Relaxed point defects in Sr4HfO6 (R-3c)

Each is one defect in a periodic cell, named by the atoms that it adds and removes. Nearby atoms may have rearranged, and its site needn't be the most stable one. Unless it was free, the lattice is the bulk crystal's, which may come from another functional.

One interstitial C atom (CHf6O36Sr24, charge +1, atomic moments summing to 0.6 μB), loosely relaxed in r2SCAN:
67
Lattice="4.9622 -8.5948 0 -4.9622 -8.5948 0 0 0 -12.1205" pbc="T T T"
Hf 4.929 -8.544 -12.118
Sr -3.067 -11.149 -11.556
O -0.971 -12.844 -11.36
O 1.683 -11.603 -11.264
O -0.754 -9.959 -11.3
Sr 1.463 -14.331 -11.141
Sr 1.758 -8.761 -11.125
Sr 0.092 -5.598 -11.123
O -3.251 -8.273 -10.961
O -0.621 -1.626 -11.025
O 3.887 -7.332 -10.845
Hf 0.039 -11.515 -10.146
O -1.579 -5.713 -9.351
O 1.032 -4.05 -9.355
O 1.006 -7.042 -9.34
Sr -1.686 -14.263 -9.086
C -3.313 -11.379 -9.103
Sr -4.784 -8.884 -9.097
Sr -1.417 -8.612 -9.135
Sr -1.747 -3.08 -9.053
O 0.652 -12.99 -8.845
O -1.955 -11.581 -8.769
O 0.771 -10.08 -8.831
Hf 0.029 -5.784 -8.032
O -0.555 -15.626 -7.34
O 3.84 -9.917 -7.241
O -3.236 -8.861 -7.163
Sr -0.14 -11.478 -7.053
Sr -3.214 -5.911 -7.059
Sr 1.755 -8.427 -7.038
O -0.716 -7.259 -6.919
O -0.93 -4.333 -6.871
O 1.687 -5.596 -6.816
Sr 1.271 -2.927 -6.653
Hf -0.021 -17.139 -6.073
O 1.04 -12.744 -5.296
O 0.56 -9.851 -5.275
O -1.731 -11.708 -5.173
Sr -1.429 -14.329 -5.017
Sr 3.146 -11.202 -5.023
Sr -1.823 -8.786 -5.019
Sr -0.038 -5.775 -5.028
O 3.231 -8.321 -4.861
O -3.965 -7.184 -4.837
O 0.597 -1.508 -4.753
Hf -0.015 -11.436 -4.034
O 1.664 -5.983 -3.256
O -0.651 -4.154 -3.287
O -1.081 -7.06 -3.223
Sr 1.758 -14.079 -3.035
Sr 1.387 -8.565 -3.03
Sr 4.902 -8.492 -3.036
Sr 1.741 -3.024 -3.04
O -0.615 -13.025 -2.806
O 1.695 -11.191 -2.837
O -1.037 -10.111 -2.772
Hf -0.012 -5.703 -2.029
O -3.956 -9.857 -1.323
O 0.626 -15.547 -1.209
O 3.237 -8.748 -1.227
Sr 3.203 -5.925 -1.051
Sr -1.405 -2.808 -1.051
Sr 0.057 -11.449 -1.034
Sr -1.786 -8.317 -1.041
O 1.085 -4.356 -0.894
O 0.595 -7.266 -0.758
O -1.668 -5.406 -0.783

One interstitial C atom (CHf6O36Sr24, charge +3, atomic moments summing to 0.6 μB), loosely relaxed in r2SCAN:
67
Lattice="4.9622 -8.5948 0 -4.9622 -8.5948 0 0 0 -12.1205" pbc="T T T"
Sr -2.799 -11.111 -11.723
O -0.874 -12.827 -11.364
O -0.602 -9.927 -11.403
O 1.871 -11.526 -11.18
Sr 1.681 -8.641 -11.184
Sr 1.561 -14.255 -11.106
Sr 0.045 -5.457 -11.111
O -3.23 -8.267 -11.014
O 3.905 -7.569 -10.728
O 0.156 -2.528 -10.291
Hf 0.169 -11.45 -10.217
O 0.949 -7.041 -9.377
O -1.629 -5.704 -9.297
C 1.047 -2.943 -9.311
O -2.691 -10.919 -9.222
Sr -1.408 -8.558 -9.166
O 1.12 -4.292 -9.183
Sr -4.728 -8.856 -9.074
Sr 3.289 -5.762 -9.103
O 0.522 -12.927 -8.832
Sr 3.076 -11.73 -8.79
O 0.638 -10.07 -8.796
Hf 0.019 -5.842 -8.004
O -0.525 -15.65 -7.37
O 3.827 -9.913 -7.242
Sr -0.268 -11.449 -7.057
O -3.26 -8.903 -7.137
Sr 1.724 -8.438 -7.015
Sr -3.243 -5.92 -7.027
O -0.75 -7.297 -6.889
O 1.696 -5.684 -6.798
O -0.903 -4.344 -6.841
Sr 1.245 -2.901 -6.69
Hf 4.921 -8.548 -6.068
O 0.999 -12.714 -5.362
O 0.517 -9.844 -5.28
O -1.771 -11.698 -5.173
Sr -1.436 -14.329 -5.029
Sr 3.145 -11.212 -5.029
Sr -1.835 -8.771 -5.03
Sr -0.014 -5.788 -5.021
O 3.214 -8.322 -4.853
O -3.985 -7.185 -4.825
O 0.566 -1.521 -4.749
Hf -0.025 -11.431 -4.056
O -0.648 -4.14 -3.293
O -1.056 -7.063 -3.202
O 1.684 -5.97 -3.237
Sr 1.78 -14.067 -3.096
Sr 1.379 -8.559 -3.072
Sr 4.863 -8.507 -3.071
Sr 1.743 -3.021 -3.087
O 1.737 -11.181 -2.905
O -0.582 -13.026 -2.823
O -1.025 -10.151 -2.713
Hf -0.004 -5.678 -2.033
O 0.586 -15.453 -1.209
O -4.052 -9.854 -1.249
Sr -1.308 -2.803 -1.163
Sr 0.23 -11.489 -1.077
O 3.266 -8.817 -1.106
Sr -1.661 -8.31 -1.069
Sr 3.166 -5.829 -1.133
O 1.116 -4.312 -0.918
O -1.679 -5.346 -0.802
O 0.6 -7.191 -0.737
Hf 0.073 -16.951 -0.094

One interstitial C atom (CHf16O96Sr64, atomic moments summing to 1.2 μB), relaxed in r2SCAN:
177
Lattice="9.9244 5.7299 8.0803 -9.9244 5.7299 8.0803 0 -11.4597 8.0803" pbc="T T T"
Sr 0.036 0.044 3.001
C -1.158 -1.473 4.786
O 1.666 -0.249 4.831
O -0.605 1.596 4.839
O -2.314 -2.036 4.962
Sr 1.799 2.718 5.03
Sr 1.446 -2.885 5.059
Sr -3.262 0.329 5.094
O 4.309 1.299 5.242
O -0.941 -4.442 5.317
O -3.279 3.11 5.275
Hf 0.075 0.092 6.111
O 1.041 4.409 6.849
O 3.298 -3.086 6.859
O -4.395 -1.173 6.95
Sr 4.947 2.863 7.048
Sr 0.056 -5.764 7.078
Sr 3.221 -0.214 7.085
Sr -4.981 2.895 7.071
Sr -1.423 2.914 7.077
Sr -1.731 -2.691 7.254
O 0.696 -1.515 7.316
O -1.652 0.25 7.271
O 1.073 1.392 7.292
Hf -4.971 -2.823 8.074
O 6.629 2.647 8.828
O 4.24 4.425 8.788
O -1.029 -7.06 8.888
O 1.719 -5.968 8.899
O -0.588 -4.151 8.894
O -6.008 1.546 8.88
O 3.894 1.523 8.859
O -3.273 2.644 8.864
O -5.59 4.463 8.881
Sr 1.43 -8.588 9.084
Sr -3.182 -5.498 9.1
Sr 1.807 -3.052 9.111
Sr -3.546 0.027 9.099
Sr 0.017 0.032 9.118
Sr 6.367 0.004 9.064
Sr -8.148 3.079 9.09
Sr 1.786 3.114 9.089
Sr -3.182 5.54 9.089
Sr 6.722 5.555 9.085
O -1.025 -10.101 9.293
O 4.339 -4.417 9.313
O -3.262 -2.617 9.325
O -6.023 -1.52 9.342
O 3.957 -1.501 9.307
O -0.643 4.179 9.301
O 9.291 4.159 9.274
O -8.227 5.966 9.291
O 1.685 5.986 9.306
Hf 0.025 -5.725 10.111
Hf -4.956 2.879 10.1
Hf 4.928 2.909 10.073
O 3.283 -8.813 10.882
O -4.315 -6.967 10.897
O 1.063 -1.321 10.9
O -1.665 -0.214 10.896
O 8.26 -0.199 10.889
O -9.247 1.55 10.873
O 0.653 1.6 10.901
Sr 8.139 2.508 10.886
O -3.915 7.26 10.885
O 6.019 7.328 10.888
Sr -1.764 -8.368 11.104
Sr 3.215 -5.909 11.106
Sr -4.946 -2.859 11.109
Sr -1.395 -2.854 11.142
Sr 4.996 -2.834 11.111
Sr -6.719 0.206 11.106
Sr 3.215 0.252 11.124
Sr -1.761 2.679 11.117
Sr -6.359 5.74 11.101
Sr 0.003 5.751 11.109
Sr 3.56 5.753 11.092
O 5.835 4.377 11.162
O 0.65 -7.299 11.34
O -1.666 -5.481 11.328
O 1.069 -4.376 11.335
O -4.308 1.305 11.321
O 5.655 1.361 11.295
O -6.632 3.122 11.333
O 3.285 3.093 11.331
O -3.903 4.22 11.323
Hf -4.971 -8.541 12.107
Hf -9.889 -0.003 12.131
Hf 0.019 0.025 12.129
O -5.998 -4.186 12.917
O 3.936 -4.171 12.908
O -3.256 -3.096 12.923
O 6.669 -3.09 12.92
O -5.564 -1.274 12.912
O 4.362 -1.249 12.907
O -1.052 4.412 12.912
O 1.688 5.518 12.905
O -0.635 7.324 12.914
Sr -3.538 -5.705 13.136
Sr 0.007 -5.701 13.134
Sr 6.384 -5.709 13.126
Sr -8.131 -2.653 13.119
Sr 1.794 -2.633 13.132
Sr -3.171 -0.196 13.129
Sr 6.771 -0.142 13.149
Sr -4.942 2.874 13.128
Sr 1.482 2.884 13.129
Sr 5.143 2.992 13.111
Sr -3.178 5.952 13.122
Sr 1.779 8.401 13.124
O -5.999 -7.21 13.346
O 3.93 -7.227 13.321
O -0.633 -1.555 13.346
O 9.314 -1.594 13.338
O -8.185 0.204 13.335
O -1.031 1.359 13.347
O 4.299 7.07 13.33
O -3.275 8.833 13.332
O 1.7 0.242 13.351
Hf -4.948 -2.85 14.137
Hf 4.985 -2.832 14.135
Hf 0.008 5.742 14.134
O -1.679 -5.933 14.934
O 8.247 -5.935 14.917
O -9.26 -4.148 14.928
O 0.655 -4.132 14.934
O -3.904 1.529 14.935
O 3.323 2.662 14.898
O -4.306 4.452 14.928
O 1.047 10.125 14.917
O 6.036 1.569 14.969
Sr -6.733 -5.5 15.147
Sr 3.194 -5.497 15.133
Sr 8.166 -3.059 15.142
Sr -6.345 0.007 15.148
Sr 0.013 0.019 15.15
Sr 3.572 0.046 15.129
Sr -1.751 3.08 15.141
Sr -1.417 8.61 15.119
Sr -1.764 -3.052 15.153
Sr 3.183 5.546 15.157
O 0.659 4.157 15.345
O -4.318 -4.43 15.363
O 5.604 -4.41 15.367
O -6.635 -2.611 15.36
O 3.293 -2.592 15.352
O -3.902 -1.51 15.366
O 6.032 -1.49 15.359
O -1.671 5.974 15.372
O 1.046 7.083 15.365
Hf 0.009 -5.701 16.162
Hf -4.939 2.871 16.161
O -1.04 -1.322 16.948
O 1.694 -0.219 16.951
O -0.625 1.592 16.954
Sr -4.954 -2.853 17.161
Sr 1.426 -2.84 17.163
Sr 4.972 -2.82 17.16
Sr -3.172 0.22 17.17
Sr 1.794 2.654 17.175
Sr 0.034 5.698 17.163
O -1.037 -4.362 17.384
O 4.31 1.319 17.38
O -3.253 3.111 17.378
Hf 0.008 0.013 18.176
O 3.284 -3.046 18.959
O -4.302 -1.283 18.961
O 1.054 4.364 18.972
Sr -1.765 -2.64 19.181
Sr 3.192 -0.177 19.182
Sr -1.395 2.88 19.195
O 0.637 -1.569 19.398
O -1.677 0.252 19.399
O 1.062 1.344 19.4
Hf -4.952 -2.852 20.184
Sr 0.01 0.017 21.199
Hf 0.005 0.006 24.223

One interstitial C atom (CHf16O96Sr64, charge -1, atomic moments summing to 0.6 μB), loosely relaxed in r2SCAN:
177
Lattice="9.9244 5.7299 8.0803 -9.9244 5.7299 8.0803 0 -11.4597 8.0803" pbc="T T T"
Sr -0.019 -0.014 3.013
O -1.044 -1.33 4.842
C -0.709 1.721 4.757
O 1.697 -0.306 4.851
O -0.643 3.083 4.929
Sr 1.422 -2.879 5.044
Sr -3.198 0.241 5.013
Sr 1.817 2.654 5.107
O -1.048 -4.377 5.235
O 4.325 1.278 5.272
O -3.428 3.047 5.321
Hf 0.025 -0.042 6.082
O 3.292 -3.107 6.851
O -4.331 -1.293 6.87
Sr -0.012 -5.698 7.047
O 1.177 4.404 6.973
Sr -1.784 -2.641 7.078
Sr 3.197 -0.229 7.077
Sr -5.048 2.842 7.076
Sr 4.963 2.861 7.068
Sr -1.461 2.839 7.19
O 0.669 -1.613 7.313
O -1.664 0.172 7.324
O 1.087 1.295 7.323
Hf 0.025 5.722 8.073
O -1.008 -7.063 8.822
O 1.7 -5.838 8.774
O -0.656 -4.124 8.854
O -6.045 1.5 8.897
O 3.931 1.51 8.881
O -3.32 2.6 8.887
O 6.644 2.612 8.872
O -5.624 4.428 8.891
O 4.323 4.433 8.877
Sr 1.423 -8.594 9.081
Sr -3.179 -5.513 9.074
Sr 1.785 -3.094 9.077
Sr -3.548 -0.022 9.098
Sr 0.019 -0.036 9.103
Sr 6.371 -0.007 9.088
Sr -8.176 3.067 9.093
Sr 1.781 3.054 9.099
Sr -3.185 5.503 9.093
Sr 6.719 5.53 9.085
O -1.081 -10.124 9.222
O 4.342 -4.451 9.305
O -3.292 -2.662 9.313
O -6.016 -1.544 9.312
O 3.935 -1.53 9.305
O -0.649 4.146 9.327
O 9.259 4.147 9.283
O -8.259 5.954 9.282
O 1.679 6 9.348
Hf 0.041 -5.71 10.069
Hf -4.985 2.846 10.108
Hf 4.965 2.861 10.1
O 3.317 -8.881 10.876
Sr -1.891 -8.345 10.95
O -4.341 -7.03 10.901
O 1.054 -1.353 10.914
O -1.686 -0.25 10.903
O 8.229 -0.236 10.881
O -9.29 1.566 10.875
O 0.639 1.561 10.905
O -3.895 7.225 10.895
O 5.894 7.235 10.867
O 0.905 -7.204 11.142
Sr 3.184 -5.952 11.095
Sr -4.967 -2.898 11.109
Sr -1.397 -2.909 11.125
Sr 4.963 -2.876 11.109
Sr -6.74 0.185 11.103
Sr 3.193 0.195 11.12
Sr -1.783 2.641 11.126
Sr 8.146 2.654 11.102
Sr -6.4 5.713 11.114
Sr -0.021 5.725 11.108
Sr 3.524 5.735 11.1
O -1.665 -5.553 11.284
O 1.01 -4.37 11.33
O -4.334 1.269 11.334
O 5.602 1.286 11.332
O -6.66 3.078 11.337
O 3.281 3.093 11.328
O -3.926 4.187 11.326
O 6.022 4.197 11.318
Hf 0.001 -0.018 12.125
Hf -4.952 8.573 12.11
Hf 4.906 8.582 12.129
O -6.031 -4.216 12.916
O 3.915 -4.209 12.909
O -3.28 -3.144 12.907
O 6.644 -3.108 12.912
O -5.591 -1.31 12.907
O 4.34 -1.283 12.91
O -1.07 4.375 12.92
O 1.658 5.461 12.91
O -0.647 7.293 12.918
Sr -0.011 -5.981 13.106
Sr -3.517 -5.791 13.14
Sr 6.366 -5.743 13.123
Sr -8.156 -2.664 13.126
Sr 1.735 -2.725 13.125
Sr -3.187 -0.228 13.129
Sr 6.731 -0.207 13.123
Sr -4.959 2.852 13.132
Sr 1.409 2.854 13.127
Sr 4.969 2.879 13.128
Sr -3.192 5.925 13.131
Sr 1.744 8.377 13.12
O -6.082 -7.255 13.337
O 3.954 -7.251 13.329
O 9.272 -1.572 13.33
O -8.24 0.216 13.316
O -1.045 1.335 13.348
O 4.224 7.005 13.333
O -3.271 8.801 13.345
O -0.657 -1.581 13.354
O 1.681 0.228 13.353
Hf -4.962 -2.891 14.134
Hf 4.957 -2.868 14.134
Hf -0.011 5.715 14.136
O 8.224 -5.978 14.899
O -9.276 -4.174 14.899
O 0.632 -4.201 14.898
O -3.914 1.503 14.932
O 5.998 1.517 14.926
O 3.272 2.635 14.926
O -4.303 4.419 14.934
O 1.017 10.091 14.923
O -1.677 -5.987 14.972
Sr -6.761 -5.534 15.137
Sr -1.761 -3.116 15.125
Sr 8.153 -3.07 15.128
Sr -6.378 -0.005 15.132
Sr -0.006 -0.01 15.148
Sr 3.534 -0.008 15.137
Sr -1.777 3.062 15.149
Sr 3.167 5.501 15.145
Sr -1.422 8.588 15.144
Sr 3.19 -5.521 15.158
O 3.259 -2.634 15.344
O -4.33 -4.474 15.354
O 5.592 -4.435 15.366
O -6.641 -2.634 15.366
O -3.905 -1.551 15.351
O 6.001 -1.527 15.367
O 0.628 4.138 15.365
O -1.693 5.956 15.364
O 1.04 7.054 15.36
Hf 9.904 -5.733 16.142
Hf -4.953 2.848 16.162
Hf 4.954 2.856 16.159
O -1.054 -1.347 16.946
O -0.642 1.572 16.947
O 1.675 -0.243 16.952
Sr -4.942 -2.895 17.161
Sr 1.385 -2.872 17.174
Sr 4.907 -2.853 17.167
Sr -3.192 0.187 17.163
Sr 1.766 2.643 17.166
Sr -0.011 5.719 17.16
O -1.031 -4.38 17.382
O 4.307 1.273 17.374
O -3.269 3.085 17.386
Hf -0.012 -0.005 18.174
O 3.216 -3.067 18.963
O -4.299 -1.322 18.958
O 1.026 4.373 18.958
Sr -1.78 -2.669 19.18
Sr 3.171 -0.22 19.193
Sr -1.419 2.858 19.181
O 0.607 -1.583 19.397
O -1.698 0.241 19.393
O 1.038 1.335 19.395
Hf -0.008 5.724 20.184
Sr -0.009 -0.014 21.198

One interstitial Li atom (Hf6LiO36Sr24, charge +1), loosely relaxed in r2SCAN:
67
Lattice="4.9622 -8.5948 0 -4.9622 -8.5948 0 0 0 -12.1205" pbc="T T T"
O 1.61 -11.755 -11.443
O -1.135 -12.809 -11.303
O -0.688 -9.902 -11.342
Sr 1.4 -14.407 -11.142
Sr -3.218 -11.216 -11.138
Sr 1.752 -8.774 -11.138
Sr 0.053 -5.669 -11.089
O -0.707 -1.631 -10.993
O -3.304 -8.446 -10.872
O 3.944 -7.297 -10.875
Hf -0.072 -11.471 -10.142
Sr 2.99 -11.785 -9.519
O 1.108 -6.969 -9.308
O -1.646 -5.968 -9.323
Sr -1.675 -14.196 -9.064
Sr -1.426 -8.59 -9.096
O 0.439 -3.934 -9.056
Sr -0.03 -0.151 -9.095
O 1.113 -10.13 -8.995
O 0.687 -13.045 -8.944
O -1.601 -11.212 -8.815
Hf 0.02 -5.741 -8.046
Li -0.595 -3.082 -7.561
O -0.637 -15.703 -7.311
O -3.26 -8.87 -7.307
O 3.889 -10.009 -7.228
Sr 0.247 -11.46 -7.092
Sr 1.825 -8.387 -7.053
Sr -3.171 -5.989 -7.067
Sr -3.176 -11.452 -6.988
O -0.598 -7.333 -6.867
O 1.71 -5.484 -6.841
O -1.127 -4.502 -6.727
Hf -4.914 -8.642 -6.049
O -1.554 -11.727 -5.316
O 1.102 -12.823 -5.229
O 0.714 -9.887 -5.248
Sr -1.362 -14.35 -5.028
Sr -1.707 -8.801 -5.023
Sr 0.043 -5.76 -5.018
Sr 3.207 -11.256 -4.91
O -3.881 -7.28 -4.862
O 3.333 -8.386 -4.819
O 0.718 -1.615 -4.841
Hf 0.041 -11.47 -4.044
O -1.025 -7.082 -3.218
O 1.71 -5.975 -3.213
O -0.628 -4.167 -3.22
Sr -3.166 -11.69 -3.012
Sr -4.899 -8.599 -3.033
Sr 1.449 -8.594 -3.022
Sr -3.166 -5.535 -3.024
O -0.632 -13.055 -2.835
O 1.701 -11.234 -2.788
O -1.045 -10.128 -2.85
Hf 0.017 -5.735 -1.994
O 3.293 -8.8 -1.264
O 0.674 -15.629 -1.21
O -3.891 -9.948 -1.227
Sr -1.433 -2.87 -1.073
Sr -0.063 -11.485 -1.04
Sr -1.759 -8.387 -1.009
Sr 3.195 -5.96 -1.022
O -1.653 -5.514 -0.753
O 1.061 -4.374 -0.788
O 0.662 -7.286 -0.746
Hf -0.011 -0.02 -0.02

One interstitial S atom (Hf6O36SSr24, charge -2), loosely relaxed in r2SCAN:
67
Lattice="4.9622 -8.5948 0 -4.9622 -8.5948 0 0 0 -12.1205" pbc="T T T"
O -0.969 -12.776 -11.397
O 1.739 -11.642 -11.412
O -0.593 -9.849 -11.383
Sr -3.126 -11.273 -11.168
Sr 1.832 -8.783 -11.191
Sr 0.094 -5.78 -11.186
Sr 1.513 -14.301 -11.141
O -3.198 -8.296 -10.973
O 3.984 -7.226 -10.96
O -0.501 -1.544 -10.924
Hf 0.038 -11.444 -10.164
O 0.921 -4.294 -9.506
Sr 3.213 -11.458 -9.353
O 1.189 -7.147 -9.399
O -1.551 -6.05 -9.426
Sr -1.698 -14.085 -9.148
Sr -1.349 -8.577 -9.139
Sr -4.821 -8.408 -9.118
O 0.663 -13.012 -8.983
O 1.086 -10.106 -8.959
O -1.626 -11.17 -8.948
Hf 0.165 -5.808 -8.231
O 3.935 -9.722 -7.538
O -0.605 -15.553 -7.279
O -3.227 -8.781 -7.257
Sr 0.048 -11.412 -7.126
Sr 1.835 -8.432 -7.112
S -1.024 -4.015 -7.057
Sr 1.537 -2.778 -7.136
O -0.467 -7.354 -6.983
O 1.787 -5.468 -6.974
Sr -3.179 -5.925 -6.87
Hf 4.912 -8.633 -6.092
O 0.551 -12.848 -5.348
O -1.793 -11.404 -5.285
O 0.667 -9.888 -5.273
Sr -1.41 -14.353 -5.107
Sr -1.758 -8.656 -5.076
Sr 0.119 -5.788 -5.084
O 3.209 -8.354 -4.9
O -2.036 -5.359 -4.936
O 0.512 -1.61 -4.885
O -4.056 -7.348 -4.778
Sr 3.181 -11.439 -4.744
Hf -0.103 -11.422 -4.095
O -0.819 -7.179 -3.153
O 1.776 -5.985 -3.213
Sr 1.717 -14.139 -3.085
Sr 4.9 -8.658 -3.067
Sr 1.393 -8.588 -3.059
Sr -3.141 -11.625 -3.028
O -0.413 -4.011 -3.043
O -0.776 -12.936 -2.809
O 1.651 -11.311 -2.838
O -1.026 -10.043 -2.801
Hf 0.083 -5.716 -2.055
O 0.639 -15.626 -1.288
O -3.854 -9.917 -1.26
O 3.309 -8.909 -1.219
Sr 0.02 -11.428 -1.069
Sr -1.708 -8.35 -1.051
Sr 3.232 -5.908 -1.041
Sr -1.348 -2.883 -1.01
O 0.773 -7.309 -0.791
O -1.619 -5.519 -0.807
O 1.166 -4.41 -0.753
Hf -4.888 -8.572 -0.043

One interstitial S atom (Hf6O36SSr24, charge +2), loosely relaxed in r2SCAN:
67
Lattice="4.9622 -8.5948 0 -4.9622 -8.5948 0 0 0 -12.1205" pbc="T T T"
Hf -0.013 -17.154 -12.114
Sr -2.998 -11.166 -11.723
O -0.987 -12.814 -11.326
O 1.712 -11.615 -11.253
O -0.733 -9.952 -11.284
Sr 1.453 -14.329 -11.159
Sr 0.028 -5.659 -11.175
Sr 1.757 -8.746 -11.146
O -0.567 -1.631 -10.954
O -3.252 -8.266 -10.945
O 3.891 -7.306 -10.857
Hf 0.079 -11.495 -10.143
O 0.993 -4.107 -9.539
O 1.007 -7.024 -9.359
O -1.603 -5.751 -9.355
Sr -1.407 -8.552 -9.176
Sr -1.694 -14.246 -9.091
S -3.422 -11.254 -9.08
Sr -4.901 -8.691 -9.094
Sr 3.151 -11.648 -9.012
O 0.623 -12.979 -8.828
O 0.829 -10.083 -8.829
O -1.883 -11.511 -8.663
Hf -0.009 -5.817 -8.039
O -0.58 -15.618 -7.326
O 3.829 -9.91 -7.24
O -3.261 -8.924 -7.231
Sr -0.074 -11.447 -7.008
Sr 1.76 -8.422 -7.024
Sr -3.232 -5.893 -7.042
O -0.719 -7.291 -6.933
O 1.671 -5.55 -6.864
O -0.939 -4.345 -6.896
Sr 1.238 -3.001 -6.436
Hf 4.945 -8.565 -6.069
O 1.053 -12.744 -5.272
O -1.707 -11.713 -5.15
O 0.572 -9.848 -5.235
Sr -1.42 -14.337 -5.021
Sr 3.128 -11.198 -4.99
Sr -1.827 -8.807 -5.018
Sr -0.048 -5.82 -5.041
O 3.242 -8.328 -4.867
O -3.946 -7.193 -4.87
O 0.61 -1.485 -4.717
Hf -0.006 -11.445 -3.997
O 1.668 -5.997 -3.282
O -0.625 -4.164 -3.331
O -1.082 -7.08 -3.243
Sr -0.07 -17.061 -3.033
Sr 1.765 -14.089 -3.037
Sr 1.398 -8.574 -3.024
Sr 1.753 -3.037 -3.029
O -0.604 -13.037 -2.784
O 1.714 -11.2 -2.82
O -1.04 -10.134 -2.734
Hf -0.007 -5.715 -2.066
O -3.973 -9.86 -1.342
O 0.632 -15.562 -1.197
O 3.244 -8.769 -1.195
Sr -1.78 -8.306 -1.067
Sr 0.099 -11.46 -1.023
Sr 3.208 -5.937 -1.043
Sr -1.384 -2.816 -1.048
O 1.077 -4.377 -0.911
O 0.592 -7.282 -0.793
O -1.678 -5.414 -0.828

One interstitial S atom (Hf6O36SSr24, charge +4), loosely relaxed in r2SCAN:
67
Lattice="4.9622 -8.5948 0 -4.9622 -8.5948 0 0 0 -12.1205" pbc="T T T"
Sr -2.914 -11.221 -11.484
Sr 1.393 -14.197 -11.417
O -0.978 -12.84 -11.395
O -0.65 -9.958 -11.282
O 1.72 -11.73 -11.237
Sr -0.096 -5.672 -11.111
Sr 1.772 -8.762 -11.032
O -3.217 -8.355 -11.015
O 3.972 -7.288 -10.841
O -0.616 -1.668 -10.66
Hf -0.059 -11.531 -10.091
O 0.314 -3.499 -9.409
S 0.221 -1.931 -9.398
O 0.981 -6.919 -9.327
O -1.757 -5.976 -9.24
Sr 0.666 -16.03 -9.074
Sr -1.395 -8.77 -9.11
Sr 3.104 -5.53 -9.05
Sr 2.743 -12.031 -8.958
O -1.721 -11.399 -8.878
O 0.56 -13.224 -8.848
O 0.959 -10.186 -8.79
O -0.645 -1.544 -8.206
Hf -0.121 -5.862 -7.964
O -0.79 -15.718 -7.213
O -3.23 -8.688 -7.237
Sr 1.76 -8.415 -7.051
Sr -0.084 -11.551 -7.02
O 1.621 -5.403 -6.964
Sr 1.514 -2.905 -6.891
O -0.61 -7.321 -6.788
O -1.085 -4.377 -6.834
Sr -3.107 -5.879 -6.712
Hf -4.87 -8.539 -6.035
O 0.574 -9.924 -5.279
O 1.04 -12.834 -5.203
O -1.707 -11.782 -5.181
Sr -1.418 -14.343 -4.978
Sr -1.707 -8.816 -4.968
O 3.254 -8.633 -4.979
Sr 0.087 -5.675 -4.991
O 0.608 -1.629 -4.951
Sr 3.168 -11.291 -4.895
O -4.038 -7.275 -4.773
Hf -0.005 -11.476 -3.996
O -1.032 -7.051 -3.277
O 1.725 -6.038 -3.219
O -0.568 -4.134 -3.218
Sr -3.162 -11.678 -3.011
Sr 4.837 -8.722 -3.019
Sr 1.376 -8.63 -3.014
Sr -3.202 -5.547 -3
O 1.729 -11.227 -2.83
O -1.019 -10.109 -2.775
O -0.612 -13.03 -2.749
Hf 0.018 -5.751 -2.01
O 0.585 -15.651 -1.271
O -4.008 -9.979 -1.21
O 3.251 -8.911 -1.068
Sr -1.373 -2.88 -1.064
Sr 0.133 -11.401 -1.006
Sr -1.741 -8.363 -1.044
Sr 3.159 -5.919 -1.022
O -1.708 -5.479 -0.847
O 1.047 -4.404 -0.774
O 0.587 -7.294 -0.733
Hf 0.033 -17.094 -0.006

One interstitial S atom (Hf6O36SSr24, charge -1, atomic moments summing to 0.8 μB), loosely relaxed in r2SCAN:
67
Lattice="4.9622 -8.5948 0 -4.9622 -8.5948 0 0 0 -12.1205" pbc="T T T"
O -0.994 -12.779 -11.374
O 1.735 -11.674 -11.393
O -0.595 -9.863 -11.365
Sr 1.483 -14.315 -11.17
Sr -3.136 -11.255 -11.159
Sr 1.827 -8.795 -11.188
Sr 0.073 -5.761 -11.17
O -3.22 -8.336 -10.955
O 3.976 -7.235 -10.953
O -0.56 -1.549 -10.947
Hf 0.041 -11.452 -10.154
O 1.188 -7.112 -9.391
O -1.575 -6.052 -9.381
O 0.753 -4.207 -9.417
Sr -1.718 -2.979 -9.343
Sr -1.695 -14.092 -9.147
Sr -1.376 -8.605 -9.141
Sr -4.876 -8.5 -9.135
O 0.653 -13.046 -8.968
O 1.119 -10.125 -8.953
O -1.63 -11.191 -8.927
Hf 0.153 -5.84 -8.207
O 4.013 -9.84 -7.456
O -0.661 -15.609 -7.306
O -3.218 -8.753 -7.289
Sr 0.067 -11.439 -7.116
Sr 1.869 -8.475 -7.124
Sr 1.503 -2.795 -7.133
O -0.436 -7.375 -6.954
Sr -3.263 -5.979 -7.034
O 1.768 -5.432 -6.964
S -1.138 -4.089 -6.896
Hf -0.005 -0.027 -6.093
O 0.533 -12.902 -5.331
O -1.77 -11.395 -5.296
O 0.734 -9.925 -5.27
O -1.972 -5.157 -5.184
Sr -1.409 -14.349 -5.09
Sr -1.739 -8.73 -5.098
Sr 0.197 -5.831 -5.064
O 3.263 -8.382 -4.876
O -3.979 -7.281 -4.843
O 0.602 -1.549 -4.843
Sr 3.226 -11.18 -4.721
Hf -0.086 -11.444 -4.089
O -0.928 -7.082 -3.208
O 1.769 -6.021 -3.193
Sr -3.141 -5.502 -3.19
Sr 0.009 -17.15 -3.06
O -0.439 -4.036 -3.086
Sr -3.148 -11.601 -3.027
Sr 1.395 -8.591 -3.021
O -0.787 -12.937 -2.808
O 1.668 -11.339 -2.839
O -0.991 -10.028 -2.808
Hf 0.071 -5.701 -2.034
O 0.671 -15.59 -1.266
O -3.858 -9.905 -1.266
O 3.315 -8.872 -1.258
Sr 0.021 -11.445 -1.059
Sr -1.717 -8.342 -1.047
Sr 3.233 -5.904 -1.038
Sr -1.363 -2.876 -1.019
O 0.718 -7.319 -0.795
O -1.616 -5.497 -0.795
O 1.149 -4.402 -0.749
Hf -4.902 -8.57 -0.051
